Relaxed structures: Cmmm Nb5B6(010) on R-3m Bi2Te3(0001)

5 cells of Nb5B6(010) on 3 of Bi2Te3(0001), with [10-1] along [1-210]; the film is strained by +1.2% and −4.7% in the plane and +1.1% along its normal. The learned potential PET-MAD placed the film on the substrate, for up to three pairs of terminations. DFT then relaxed up to 6 Å on each side of the interface, with the rest of the substrate held and the rest of the film rigid, and the same atoms of each slab alone.

The interface (60 B, 18 Bi, 50 Nb and 27 Te atoms), relaxed in r2SCAN+rVV10:
155
Lattice="4.3932 0 0 -2.1966 11.4138 0 0 0 67.2" pbc="T T F"
Te 0.007 0.005 6.994
Te 2.204 3.81 6.994
Te 0.007 7.614 6.994
Bi 2.203 1.273 8.701
Bi 0.007 5.078 8.701
Bi 2.203 8.882 8.701
Te 0.003 2.54 10.765
Te 2.2 6.345 10.765
Te 0.003 10.149 10.765
Bi 0 0 12.801
Bi 2.197 3.805 12.801
Bi 0 7.609 12.801
Te 2.197 1.268 14.52
Te 0 5.073 14.52
Te 2.197 8.877 14.52
Te 0 2.536 17.533
Te 2.197 6.341 17.533
Te 0 10.146 17.533
Bi 0 0 19.252
Bi 2.197 3.805 19.252
Bi 0 7.609 19.252
Te 2.197 1.268 21.29
Te 0 5.073 21.29
Te 2.197 8.877 21.29
Bi 0 2.536 23.328
Bi 2.197 6.341 23.328
Bi 0 10.146 23.328
Te 0 0 25.047
Te 2.197 3.805 25.047
Te 0 7.609 25.047
Te 2.197 1.268 28.06
Te 0 5.073 28.06
Te 2.197 8.877 28.06
Bi 0 2.536 29.779
Bi 2.197 6.341 29.779
Bi 0 10.146 29.779
Te 0.055 7.632 31.633
Te 2.11 3.816 31.916
Te -2.195 11.409 32.019
Bi 2.136 1.499 33.602
Bi -0.789 6.136 34.259
Bi 1.465 8.29 34.348
Te 2.718 4.805 36.904
Te 0.484 1.638 37.074
Te 2.607 8.781 37.203
Nb 0.437 4.088 38.923
Nb 2.654 1.874 39.051
Nb 2.653 6.525 39.062
Nb 0.45 8.735 39.102
Nb -1.741 11.004 39.089
B 2.646 4.136 39.9
B 0.452 6.457 39.877
B 0.452 11.017 39.904
B 0.454 1.885 39.972
B 2.647 8.74 40.021
B 1.547 3.021 40.842
B -0.637 5.295 40.795
B 3.744 0.744 40.867
B 1.544 7.597 40.893
B -0.643 9.882 40.9
Nb 1.55 5.3 41.629
Nb 1.555 0.744 41.675
Nb 3.745 3.029 41.663
Nb -0.641 7.576 41.686
Nb 1.544 9.889 41.695
Nb 3.749 0.747 43.525
Nb 1.554 3.028 43.52
Nb -0.648 5.306 43.514
Nb 1.55 7.584 43.523
Nb -0.647 9.874 43.527
B 1.55 0.742 44.28
B 3.747 3.025 44.28
B 1.55 5.308 44.28
B -0.646 7.591 44.28
B 1.55 9.873 44.28
B 2.65 1.884 45.243
B 0.453 4.167 45.243
B 2.65 6.449 45.243
B 0.453 8.732 45.243
B -1.744 11.015 45.243
Nb 0.454 1.884 46.154
Nb 2.65 4.166 46.154
Nb 0.454 6.449 46.154
Nb 2.65 8.732 46.154
Nb 0.454 11.015 46.154
B 2.65 1.884 47.064
B 0.453 4.167 47.064
B 2.65 6.449 47.064
B 0.453 8.732 47.064
B -1.743 11.015 47.064
B 1.551 0.743 48.028
B 3.748 3.026 48.028
B 1.551 5.309 48.028
B -0.645 7.592 48.028
B 1.551 9.874 48.028
Nb 3.748 0.743 48.788
Nb 1.551 3.026 48.788
Nb -0.645 5.309 48.788
Nb 1.551 7.591 48.788
Nb -0.645 9.874 48.788
Nb 1.551 0.743 50.618
Nb 3.747 3.026 50.618
Nb 1.551 5.309 50.618
Nb -0.646 7.592 50.618
Nb 1.551 9.874 50.618
B 3.748 0.743 51.391
B 1.551 3.025 51.391
B -0.645 5.308 51.391
B 1.551 7.591 51.391
B -0.645 9.874 51.391
B 0.453 1.885 52.42
B 2.65 4.168 52.42
B 0.453 6.451 52.42
B 2.65 8.734 52.42
B 0.453 11.016 52.42
Nb 2.649 1.884 53.193
Nb 0.453 4.167 53.193
Nb 2.649 6.45 53.193
Nb 0.453 8.732 53.193
Nb -1.744 11.015 53.193
Nb 0.452 1.884 55.023
Nb 2.649 4.167 55.023
Nb 0.452 6.45 55.023
Nb 2.649 8.732 55.023
Nb 0.452 11.015 55.023
B 2.648 1.883 55.779
B 0.451 4.166 55.779
B 2.648 6.449 55.779
B 0.451 8.732 55.779
B -1.745 11.015 55.779
B 1.549 0.742 56.736
B 3.746 3.024 56.736
B 1.549 5.307 56.736
B -0.647 7.59 56.736
B 1.549 9.873 56.736
Nb 3.747 0.741 57.641
Nb 1.55 3.023 57.641
Nb -0.646 5.306 57.641
Nb 1.55 7.589 57.641
Nb -0.646 9.871 57.641
B 1.55 0.74 58.549
B 3.747 3.023 58.549
B 1.55 5.306 58.549
B -0.646 7.589 58.549
B 1.55 9.871 58.549
B 2.648 1.879 59.5
B 0.451 4.162 59.5
B 2.648 6.445 59.5
B 0.451 8.728 59.5
B -1.746 11.01 59.5
Nb 0.451 1.882 60.22
Nb 2.648 4.164 60.22
Nb 0.451 6.447 60.22
Nb 2.648 8.73 60.22
Nb 0.451 11.013 60.22

The strained slab of Cmmm Nb5B6(010) alone (60 B and 50 Nb atoms), relaxed in r2SCAN+rVV10:
110
Lattice="4.3932 0 0 -2.1966 11.4138 0 0 0 34.56" pbc="T T F"
Nb 2.659 1.906 6.696
Nb 0.463 4.187 6.696
Nb 2.659 6.471 6.696
Nb 0.463 8.753 6.696
Nb -1.734 11.036 6.696
B 0.463 1.905 7.48
B 2.659 4.188 7.48
B 0.463 6.471 7.48
B 2.659 8.753 7.48
B 0.463 11.036 7.48
B 3.758 0.764 8.419
B 1.561 3.046 8.419
B -0.635 5.329 8.419
B 1.561 7.612 8.419
B -0.635 9.895 8.419
Nb 1.561 0.764 9.243
Nb 3.758 3.046 9.243
Nb 1.561 5.329 9.243
Nb -0.635 7.612 9.243
Nb 1.561 9.895 9.243
Nb 3.758 0.764 11.116
Nb 1.561 3.046 11.116
Nb -0.635 5.329 11.116
Nb 1.561 7.612 11.116
Nb -0.635 9.895 11.116
B 1.561 0.764 11.866
B 3.758 3.047 11.866
B 1.561 5.329 11.866
B -0.636 7.612 11.866
B 1.561 9.895 11.866
B 2.66 1.905 12.829
B 0.464 4.188 12.829
B 2.66 6.471 12.829
B 0.464 8.754 12.829
B -1.733 11.036 12.829
Nb 0.464 1.905 13.739
Nb 2.661 4.188 13.739
Nb 0.464 6.471 13.739
Nb 2.661 8.754 13.739
Nb 0.464 11.036 13.739
B 2.66 1.905 14.65
B 0.464 4.188 14.65
B 2.66 6.471 14.65
B 0.464 8.754 14.65
B -1.733 11.037 14.65
B 1.562 0.765 15.614
B 3.759 3.048 15.614
B 1.562 5.33 15.614
B -0.635 7.613 15.614
B 1.562 9.896 15.614
Nb 3.759 0.765 16.373
Nb 1.562 3.047 16.373
Nb -0.635 5.33 16.373
Nb 1.562 7.613 16.373
Nb -0.635 9.896 16.373
Nb 1.561 0.765 18.204
Nb 3.758 3.048 18.204
Nb 1.561 5.33 18.204
Nb -0.635 7.613 18.204
Nb 1.561 9.896 18.204
B 3.759 0.764 18.976
B 1.562 3.047 18.976
B -0.635 5.33 18.976
B 1.562 7.613 18.976
B -0.635 9.895 18.976
B 0.464 1.907 20.006
B 2.66 4.19 20.006
B 0.464 6.472 20.006
B 2.66 8.755 20.006
B 0.464 11.038 20.006
Nb 2.66 1.906 20.779
Nb 0.463 4.189 20.779
Nb 2.66 6.471 20.779
Nb 0.463 8.754 20.779
Nb -1.733 11.037 20.779
Nb 0.463 1.906 22.609
Nb 2.659 4.188 22.609
Nb 0.463 6.471 22.609
Nb 2.659 8.754 22.609
Nb 0.463 11.037 22.609
B 2.658 1.905 23.365
B 0.462 4.188 23.365
B 2.658 6.471 23.365
B 0.462 8.753 23.365
B -1.735 11.036 23.365
B 1.56 0.763 24.322
B 3.756 3.046 24.322
B 1.56 5.329 24.322
B -0.637 7.611 24.322
B 1.56 9.894 24.322
Nb 3.757 0.762 25.226
Nb 1.561 3.045 25.226
Nb -0.636 5.328 25.226
Nb 1.561 7.61 25.226
Nb -0.636 9.893 25.226
B 1.561 0.762 26.135
B 3.757 3.045 26.135
B 1.561 5.327 26.135
B -0.636 7.61 26.135
B 1.561 9.893 26.135
B 2.658 1.901 27.086
B 0.462 4.184 27.086
B 2.658 6.467 27.086
B 0.462 8.749 27.086
B -1.735 11.032 27.086
Nb 0.462 1.903 27.806
Nb 2.659 4.186 27.806
Nb 0.462 6.469 27.806
Nb 2.659 8.752 27.806
Nb 0.462 11.034 27.806

The interface (60 B, 18 Bi, 50 Nb and 27 Te atoms), relaxed in r2SCAN+rVV10:
155
Lattice="4.3932 0 0 -2.1966 11.4138 0 0 0 67.2" pbc="T T F"
Te 0.007 0.005 7.468
Te 2.204 3.81 7.468
Te 0.007 7.614 7.468
Bi 2.203 1.273 9.175
Bi 0.007 5.078 9.175
Bi 2.203 8.882 9.175
Te 0.003 2.54 11.239
Te 2.2 6.345 11.239
Te 0.003 10.149 11.239
Bi 0 0 13.276
Bi 2.197 3.805 13.276
Bi 0 7.609 13.276
Te 2.197 1.268 14.995
Te 0 5.073 14.995
Te 2.197 8.877 14.995
Te 0 2.536 18.007
Te 2.197 6.341 18.007
Te 0 10.146 18.007
Bi 0 0 19.726
Bi 2.197 3.805 19.726
Bi 0 7.609 19.726
Te 2.197 1.268 21.765
Te 0 5.073 21.765
Te 2.197 8.877 21.765
Bi 0 2.536 23.803
Bi 2.197 6.341 23.803
Bi 0 10.146 23.803
Te 0 0 25.522
Te 2.197 3.805 25.522
Te 0 7.609 25.522
Te 2.197 1.268 28.534
Te 0 5.073 28.534
Te 2.197 8.877 28.534
Bi 0 2.536 30.253
Bi 2.197 6.341 30.253
Bi 0 10.146 30.253
Te 0.153 7.729 32.064
Te 2.061 3.678 32.354
Te 2.165 11.394 32.466
Bi 2.327 1.359 34.252
Bi -0.618 5.754 34.28
Bi 1.575 7.914 34.658
Te 0.041 2.616 36.357
Te -1.071 10.429 36.915
Te 3.227 6.006 37.147
Nb 1.008 1.337 38.824
Nb 3.298 3.679 38.867
Nb -1.13 8.26 38.933
Nb 1.062 10.502 38.897
Nb 1.05 5.97 38.957
B 3.229 1.369 39.673
B 1.084 3.671 39.684
B 1.064 8.245 39.711
B -1.136 5.96 39.832
B -1.14 10.522 39.802
B 2.161 0.241 40.616
B -0.032 2.52 40.582
B 2.162 4.808 40.636
B 2.158 9.381 40.643
B -0.04 7.115 40.656
Nb 2.163 2.527 41.535
Nb -0.04 0.258 41.551
Nb -0.03 4.803 41.562
Nb 2.154 7.108 41.579
Nb -0.032 9.379 41.57
B -0.034 2.53 42.446
B 2.159 0.256 42.462
B 2.164 4.807 42.468
B -0.038 7.098 42.477
B 2.162 9.385 42.474
B 3.26 1.395 43.424
B 1.065 3.667 43.427
B -1.133 5.955 43.43
B 1.063 8.243 43.447
B -1.133 10.526 43.428
Nb 1.064 1.391 44.198
Nb 3.26 3.674 44.198
Nb 1.064 5.957 44.198
Nb -1.133 8.24 44.198
Nb 1.064 10.523 44.198
Nb 3.259 1.392 46.028
Nb 1.063 3.674 46.028
Nb -1.134 5.957 46.028
Nb 1.063 8.24 46.028
Nb -1.134 10.523 46.028
B 1.064 1.391 46.8
B 3.26 3.674 46.8
B 1.064 5.956 46.8
B -1.133 8.239 46.8
B 1.063 10.522 46.8
B -0.035 0.251 47.83
B 2.162 2.534 47.83
B -0.035 4.816 47.83
B 2.162 7.099 47.83
B -0.035 9.382 47.83
Nb 2.162 0.25 48.603
Nb -0.035 2.532 48.603
Nb 2.162 4.815 48.603
Nb -0.035 7.098 48.603
Nb 2.162 9.381 48.603
Nb -0.036 0.25 50.433
Nb 2.161 2.532 50.433
Nb -0.036 4.815 50.433
Nb 2.161 7.098 50.433
Nb -0.036 9.381 50.433
B 2.161 0.249 51.193
B -0.036 2.532 51.193
B 2.161 4.815 51.193
B -0.036 7.097 51.193
B 2.161 9.38 51.193
B 3.26 1.391 52.157
B 1.064 3.673 52.157
B -1.133 5.956 52.157
B 1.064 8.239 52.157
B -1.133 10.522 52.157
Nb 1.064 1.391 53.067
Nb 3.261 3.673 53.067
Nb 1.064 5.956 53.067
Nb -1.132 8.239 53.067
Nb 1.064 10.522 53.067
B 3.26 1.391 53.977
B 1.064 3.674 53.977
B -1.133 5.956 53.977
B 1.064 8.239 53.977
B -1.133 10.522 53.977
B 2.162 0.25 54.941
B -0.035 2.533 54.941
B 2.162 4.816 54.941
B -0.035 7.099 54.941
B 2.162 9.381 54.941
Nb -0.034 0.251 55.693
Nb 2.163 2.534 55.693
Nb -0.034 4.816 55.693
Nb 2.163 7.099 55.693
Nb -0.034 9.382 55.693
Nb 2.163 0.248 57.524
Nb -0.034 2.531 57.524
Nb 2.163 4.813 57.524
Nb -0.033 7.096 57.524
Nb 2.163 9.379 57.524
B -0.035 0.248 58.3
B 2.162 2.531 58.3
B -0.035 4.814 58.3
B 2.162 7.096 58.3
B -0.035 9.379 58.3
B 1.063 1.385 59.282
B 3.26 3.668 59.282
B 1.063 5.95 59.282
B -1.133 8.233 59.282
B 1.063 10.516 59.282
Nb 3.259 1.387 60.05
Nb 1.062 3.67 60.05
Nb -1.134 5.953 60.05
Nb 1.062 8.236 60.05
Nb -1.134 10.518 60.05

The strained slab of Cmmm Nb5B6(010) alone (60 B and 50 Nb atoms), relaxed in r2SCAN+rVV10:
110
Lattice="4.3932 0 0 -2.1966 11.4138 0 0 0 34.56" pbc="T T F"
Nb 1.117 1.462 6.725
Nb 3.313 3.744 6.725
Nb 1.117 6.027 6.725
Nb -1.08 8.31 6.726
Nb 1.117 10.592 6.725
B 3.313 1.462 7.441
B 1.117 3.744 7.441
B -1.08 6.027 7.441
B 1.117 8.31 7.441
B -1.08 10.593 7.441
B 2.215 0.32 8.367
B 0.018 2.603 8.367
B 2.215 4.886 8.367
B 0.018 7.168 8.367
B 2.215 9.451 8.367
Nb 0.018 0.32 9.316
Nb 2.215 2.603 9.316
Nb 0.018 4.886 9.316
Nb 2.215 7.168 9.316
Nb 0.018 9.451 9.316
B 2.215 0.32 10.219
B 0.018 2.603 10.219
B 2.215 4.886 10.219
B 0.018 7.168 10.219
B 2.215 9.451 10.219
B 3.313 1.462 11.177
B 1.117 3.744 11.177
B -1.08 6.027 11.177
B 1.117 8.31 11.177
B -1.08 10.592 11.177
Nb 1.117 1.462 11.952
Nb 3.313 3.744 11.952
Nb 1.117 6.027 11.952
Nb -1.08 8.31 11.952
Nb 1.117 10.593 11.952
Nb 3.313 1.462 13.782
Nb 1.116 3.744 13.782
Nb -1.081 6.027 13.782
Nb 1.116 8.31 13.782
Nb -1.081 10.593 13.782
B 1.117 1.461 14.555
B 3.313 3.744 14.555
B 1.117 6.027 14.555
B -1.08 8.309 14.555
B 1.117 10.592 14.555
B 0.019 0.321 15.585
B 2.215 2.604 15.585
B 0.019 4.886 15.585
B 2.215 7.169 15.585
B 0.019 9.452 15.585
Nb 2.215 0.32 16.358
Nb 0.018 2.603 16.358
Nb 2.215 4.885 16.358
Nb 0.018 7.168 16.358
Nb 2.215 9.451 16.358
Nb 0.018 0.32 18.188
Nb 2.214 2.603 18.188
Nb 0.018 4.885 18.188
Nb 2.214 7.168 18.188
Nb 0.018 9.451 18.188
B 2.214 0.319 18.948
B 0.018 2.602 18.948
B 2.214 4.885 18.948
B 0.018 7.168 18.948
B 2.214 9.45 18.948
B 3.313 1.461 19.911
B 1.117 3.744 19.911
B -1.08 6.026 19.911
B 1.117 8.309 19.911
B -1.08 10.592 19.911
Nb 1.118 1.461 20.821
Nb 3.314 3.743 20.821
Nb 1.118 6.026 20.821
Nb -1.079 8.309 20.821
Nb 1.118 10.592 20.821
B 3.314 1.461 21.731
B 1.117 3.744 21.731
B -1.08 6.026 21.731
B 1.117 8.309 21.731
B -1.08 10.592 21.731
B 2.215 0.32 22.696
B 0.018 2.603 22.696
B 2.215 4.886 22.696
B 0.018 7.169 22.696
B 2.215 9.451 22.696
Nb 0.019 0.321 23.448
Nb 2.216 2.604 23.448
Nb 0.019 4.886 23.448
Nb 2.216 7.169 23.448
Nb 0.019 9.452 23.448
Nb 2.216 0.318 25.278
Nb 0.02 2.601 25.278
Nb 2.216 4.883 25.278
Nb 0.02 7.166 25.278
Nb 2.216 9.449 25.278
B 0.019 0.318 26.054
B 2.215 2.601 26.054
B 0.019 4.884 26.054
B 2.215 7.166 26.054
B 0.019 9.449 26.054
B 1.117 1.455 27.037
B 3.313 3.738 27.037
B 1.117 6.021 27.037
B -1.08 8.303 27.037
B 1.117 10.586 27.037
Nb 3.312 1.457 27.805
Nb 1.116 3.74 27.805
Nb -1.081 6.023 27.805
Nb 1.116 8.306 27.805
Nb -1.081 10.588 27.805
